Relaxed surfaces of SnHgRhAg (F-43m)

Miller indices refer to the conventional cell with roughly a = 6.6 Å. A slab's termination, or an adsorbate's site, needn't be the most stable one. Unless it was free, the lattice is the bulk crystal's, which may come from another functional.

A (110) slab (4 Ag, 4 Hg, 4 Rh and 4 Sn atoms), relaxed in RPBE with the first 8 atoms held:
16
Lattice="4.7889 0 0 0 6.7725 0 0 0 21.5833" pbc="T T F"
Hg 2.394 0 9.594
Ag 0 1.693 9.594
Sn 2.394 3.386 9.594
Rh 0 5.079 9.594
Sn 0 0 11.989
Rh 2.394 1.693 11.989
Hg 0 3.386 11.989
Ag 2.394 5.079 11.989
Hg 0 3.304 6.823
Ag 2.394 5.041 7.076
Sn 0 0.092 7.154
Rh 2.394 1.728 7.468
Rh 0 5.114 14.116
Sn 2.394 3.478 14.429
Ag 0 1.655 14.508
Hg 2.394 6.691 14.761

A (110) slab (4 Ag, 4 Hg, 4 Rh and 4 Sn atoms), relaxed in RPBE with the first 8 atoms held:
16
Lattice="4.7889 0 0 0 6.7725 0 0 0 21.5833" pbc="T T F"
Hg 0 3.304 5.573
Ag 2.394 5.041 5.826
Sn 0 0.092 5.904
Rh 2.394 1.728 6.218
Hg 2.394 0 8.344
Ag 0 1.693 8.344
Sn 2.394 3.386 8.344
Rh 0 5.079 8.344
Rh 2.394 1.742 10.538
Hg 0 3.358 10.754
Ag 2.394 5.196 10.784
Sn 0 0.135 10.897
Rh 0 5.094 12.884
Sn 2.394 3.307 13.031
Ag 0 1.537 13.572
Hg 2.394 6.526 13.747

A (110) slab with H added as an adsorbate (8 Ag, 1 H, 8 Hg, 8 Rh and 8 Sn atoms), relaxed in RPBE with the first 16 atoms held:
33
Lattice="4.7889 6.7725 0 -4.7889 6.7725 0 0 0 21.5833" pbc="T T F"
Hg 0 3.304 5.573
Hg 0 10.077 5.573
Ag -2.394 5.041 5.826
Ag 2.394 5.041 5.826
Sn 0 0.092 5.904
Sn 0 6.865 5.904
Rh -2.394 8.5 6.218
Rh 2.394 8.5 6.218
Ag 0 1.693 8.344
Sn -2.394 3.386 8.344
Sn 2.394 3.386 8.344
Rh 0 5.079 8.344
Hg -2.394 6.773 8.344
Hg 2.394 6.773 8.344
Ag 0 8.466 8.344
Rh 0 11.852 8.344
Rh -2.372 8.54 10.548
Rh 2.371 8.541 10.548
Hg -0.001 3.419 10.738
Hg -0.001 10.144 10.697
Ag -2.491 5.239 10.823
Ag 2.488 5.24 10.823
Sn -0.001 6.866 10.786
Sn -0.001 0.262 11.093
Rh -0.003 5.216 12.852
Sn -2.289 3.303 13.043
Sn 2.285 3.303 13.043
Rh -0.002 11.531 13.079
Ag -0.003 8.384 13.381
Ag -0.002 1.517 13.812
Hg -2.391 6.531 13.786
Hg 2.386 6.531 13.786
H -0.002 11.114 14.601

A (110) slab with H added as an adsorbate (8 Ag, 1 H, 8 Hg, 8 Rh and 8 Sn atoms), relaxed in RPBE with the first 16 atoms held:
33
Lattice="4.7889 6.7725 0 -4.7889 6.7725 0 0 0 21.5833" pbc="T T F"
Hg 0 3.304 5.573
Hg 0 10.077 5.573
Ag -2.394 5.041 5.826
Ag 2.394 5.041 5.826
Sn 0 0.092 5.904
Sn 0 6.865 5.904
Rh -2.394 8.5 6.218
Rh 2.394 8.5 6.218
Ag 0 1.693 8.344
Sn -2.394 3.386 8.344
Sn 2.394 3.386 8.344
Rh 0 5.079 8.344
Hg -2.394 6.773 8.344
Hg 2.394 6.773 8.344
Ag 0 8.466 8.344
Rh 0 11.852 8.344
Rh -2.391 8.528 10.552
Rh 2.444 8.521 10.557
Hg 0.017 3.384 10.676
Hg 0.032 10.229 10.7
Sn 0.025 0.1 10.792
Ag -2.228 5.314 10.878
Ag 2.295 5.283 10.852
Sn 0.035 7.109 11.208
Rh 0.034 12 12.851
Sn -2.179 10.033 13.004
Sn 2.227 10.064 13.011
Rh 0.052 4.604 13.095
Ag -0.018 1.624 13.393
Hg -2.416 6.532 13.889
Hg 2.425 6.47 13.868
Ag 0.025 8.209 13.977
H 0.023 3.668 14.398

A (110) slab (8 Ag, 8 Hg, 8 Rh and 8 Sn atoms), relaxed in RPBE with the first 16 atoms held:
32
Lattice="4.7889 6.7725 0 -4.7889 6.7725 0 0 0 21.5833" pbc="T T F"
Hg 0 3.304 5.573
Hg 0 10.077 5.573
Ag -2.394 5.041 5.826
Ag 2.394 5.041 5.826
Sn 0 0.092 5.904
Sn 0 6.865 5.904
Rh -2.394 8.5 6.218
Rh 2.394 8.5 6.218
Ag 0 1.693 8.344
Sn -2.394 3.386 8.344
Sn 2.394 3.386 8.344
Rh 0 5.079 8.344
Hg -2.394 6.773 8.344
Hg 2.394 6.773 8.344
Ag 0 8.466 8.344
Rh 0 11.852 8.344
Rh -2.383 8.514 10.533
Rh 2.385 8.512 10.533
Sn 0 0.112 10.846
Hg -0.001 3.334 10.753
Ag -2.39 5.179 10.772
Ag 2.391 5.177 10.771
Hg 0.001 10.123 10.766
Sn 0.001 6.886 10.864
Rh -0.003 5.082 12.862
Rh -0.002 11.9 12.865
Sn -2.4 10.091 13.031
Sn 2.393 10.091 13.032
Ag -0.005 1.525 13.518
Ag -0.004 8.32 13.525
Hg -2.391 6.54 13.703
Hg 2.384 6.538 13.705
